Relaxed structures from a DFT study of P substituting for Ru at the Σ3 (111)[1-10] symmetric tilt grain boundary in CsCl-type RuAl

They can include metastable forms and reference structures, such as a clean host or a free molecule. Learned potentials proposed many of the starting structures, and made any amorphous part.

A bicrystal and its third vector (Al56PRu55), relaxed in r2SCAN:
112
Lattice="8.4373 0 0 4.2186 7.3069 0 0 0.0001 24.9541" pbc="T T T"
Al 10.547 4.871 0
Ru 2.109 0 1.148
Ru 4.216 3.655 1.165
Ru 8.44 3.655 1.165
Ru 10.547 7.304 1.165
Al 2.109 2.433 1.96
Al 6.328 2.436 1.954
Al 4.221 6.091 1.96
Al 8.435 6.091 1.96
Ru 4.22 1.219 2.605
Ru 8.435 1.219 2.604
Ru 6.328 4.869 2.604
Ru 10.546 4.872 2.605
Al 2.11 0 3.734
Al 6.328 -0.001 3.76
Al 4.218 3.654 3.76
Al 8.439 3.654 3.76
Ru 2.11 2.436 4.486
Ru 6.328 2.436 4.482
Ru 4.219 6.089 4.486
Ru 8.438 6.089 4.486
Al 4.225 1.222 5.359
Al 8.432 1.222 5.359
Al 6.328 4.865 5.359
Al 10.547 4.872 5.373
Ru 2.11 0.001 6.207
Ru 4.208 3.66 6.251
Ru 8.449 3.66 6.252
Ru 10.547 7.295 6.251
Al 2.11 2.436 7.122
Al 6.328 2.436 7.094
Al 4.22 6.09 7.122
Al 8.437 6.09 7.122
Ru 4.211 1.214 7.987
Ru 8.445 1.214 7.988
Ru 6.328 4.881 7.988
Ru 10.547 4.872 8.059
Al 2.11 0.001 8.655
Al 4.218 3.655 8.755
Al 8.439 3.655 8.756
Al 10.547 7.306 8.756
Ru 6.329 2.436 9.745
Ru 2.11 2.305 9.919
Ru 4.333 6.156 9.92
Ru 8.324 6.157 9.92
Al 4.319 1.277 10.489
Al 8.339 1.276 10.491
Al 6.329 4.757 10.49
Al 10.547 4.872 10.564
P 2.11 0.001 11.15
Ru 4.205 3.664 11.37
Ru 8.453 3.663 11.371
Ru 10.548 7.291 11.37
Al 6.328 2.437 12.372
Al 2.11 2.411 12.534
Al 4.241 6.103 12.535
Al 8.416 6.103 12.535
Ru 2.109 0.001 13.436
Ru 6.327 0.041 13.681
Ru 4.253 3.634 13.681
Ru 8.402 3.634 13.682
Al 4.144 1.176 14.413
Al 8.51 1.176 14.413
Al 6.327 4.957 14.413
Al 10.546 4.872 14.459
Ru 6.328 2.437 15.007
Ru 2.109 2.478 15.136
Ru 4.182 6.069 15.136
Ru 8.472 6.069 15.137
Al 2.109 0.001 16.107
Al 6.327 0.001 16.252
Al 4.219 3.654 16.252
Al 8.437 3.654 16.253
Ru 4.214 1.217 16.955
Ru 8.44 1.216 16.956
Ru 6.328 4.876 16.955
Ru 10.547 4.872 17.007
Al 2.108 2.431 17.839
Al 6.327 2.436 17.823
Al 4.223 6.093 17.839
Al 8.433 6.092 17.839
Ru 2.11 0.001 18.677
Ru 6.328 0.004 18.727
Ru 4.22 3.653 18.726
Ru 8.434 3.652 18.727
Al 4.214 1.216 19.588
Al 8.442 1.215 19.588
Al 6.327 4.878 19.588
Al 10.546 4.872 19.61
Ru 2.109 2.435 20.469
Ru 6.328 2.436 20.462
Ru 4.219 6.09 20.469
Ru 8.436 6.09 20.469
Al 2.109 0.001 21.181
Al 6.328 0.003 21.209
Al 4.22 3.653 21.209
Al 8.435 3.653 21.21
Ru 4.217 1.217 22.343
Ru 8.439 1.217 22.343
Ru 6.328 4.873 22.343
Ru 10.547 4.872 22.347
Al 2.109 2.438 22.998
Al 6.328 2.436 22.994
Al 4.217 6.089 22.998
Al 8.439 6.089 22.998
Ru 2.109 0 23.784
Ru 6.328 -0.001 23.798
Ru 4.218 3.654 23.798
Ru 8.438 3.654 23.798
Al 4.221 1.219 24.951
Al 8.435 1.219 24.951
Al 6.328 4.869 24.951

A bicrystal and its third vector (Al28PRu27), relaxed in r2SCAN:
56
Lattice="4.2186 0 -0.0001 0 7.3069 0.0084 -0.0007 0.0287 24.9509" pbc="T T T"
Ru 2.111 0.005 1.146
Ru 0.001 3.661 1.163
Al 2.111 2.44 1.953
Al 0.001 6.1 1.953
Ru 0.002 1.23 2.6
Ru 2.111 4.878 2.599
Al 2.111 0.008 3.736
Al 0.002 3.664 3.763
Ru 2.111 2.447 4.48
Ru 0.002 6.096 4.476
Al 0.002 1.23 5.342
Al 2.111 4.876 5.362
Ru 2.111 7.307 6.223
Ru 0.002 3.671 6.267
Al 2.111 2.446 7.1
Al 0.002 6.096 7.103
Ru 0.002 1.213 7.974
Ru 2.112 4.896 8.053
Al 2.111 0.013 8.671
Al 0.002 3.661 8.78
Ru 2.111 2.344 9.807
Ru 0.002 6.209 9.963
Al 0.002 1.339 10.43
Al 2.111 4.759 10.525
P 2.111 0.015 11.188
Ru 0.001 3.668 11.411
Al 2.109 2.442 12.47
Al 4.217 6.109 12.592
Ru 2.107 0.042 13.456
Ru 4.217 3.666 13.725
Al 4.216 1.189 14.382
Al 2.107 4.98 14.442
Ru 2.107 2.534 15.08
Ru 4.216 6.109 15.178
Al 2.107 0.069 16.117
Al 4.216 3.708 16.267
Ru 4.216 1.27 16.945
Ru 2.107 4.935 16.997
Al 2.107 2.486 17.818
Al 4.216 6.15 17.839
Ru 2.107 0.054 18.679
Ru 4.216 3.705 18.729
Al 4.216 1.266 19.578
Al 2.107 4.929 19.601
Ru 2.107 2.487 20.454
Ru 4.216 6.143 20.462
Al 2.107 0.056 21.179
Al 4.216 3.704 21.209
Ru 4.217 1.269 22.33
Ru 2.107 4.926 22.333
Al 2.108 2.492 22.987
Al 4.216 6.141 22.992
Ru 2.107 0.056 23.778
Ru 4.217 3.71 23.794
Al 0 1.249 24.94
Al 2.109 4.9 24.943

A bicrystal and its third vector (Al14PRu13), relaxed in r2SCAN:
28
Lattice="4.2186 0 0.0004 2.1093 3.6535 0.0005 0.0023 0.0021 25.0168" pbc="T T T"
Ru 2.105 0.003 1.14
Al 2.104 2.439 1.938
Ru 4.213 1.221 2.584
Al 2.103 0.004 3.74
Ru 2.103 2.439 4.468
Al 4.213 1.221 5.33
Ru 2.103 0.003 6.241
Al 2.104 2.439 7.056
Ru 4.213 1.221 8.046
Al 2.104 0.003 8.698
Ru 2.104 2.439 9.964
Al 4.214 1.222 10.424
P 2.107 0.008 11.3
Al 2.116 2.441 12.75
Ru 2.117 0.006 13.544
Al 4.226 1.224 14.459
Ru 2.116 2.442 15.28
Al 2.116 0.006 16.204
Ru 4.226 1.224 17.042
Al 2.117 2.441 17.898
Ru 2.117 0.006 18.753
Al 4.226 1.224 19.647
Ru 2.117 2.441 20.513
Al 2.117 0.006 21.246
Ru 4.226 1.224 22.38
Al 2.115 2.442 23.048
Ru 2.115 0.006 23.84
Al 4.219 1.222 24.993
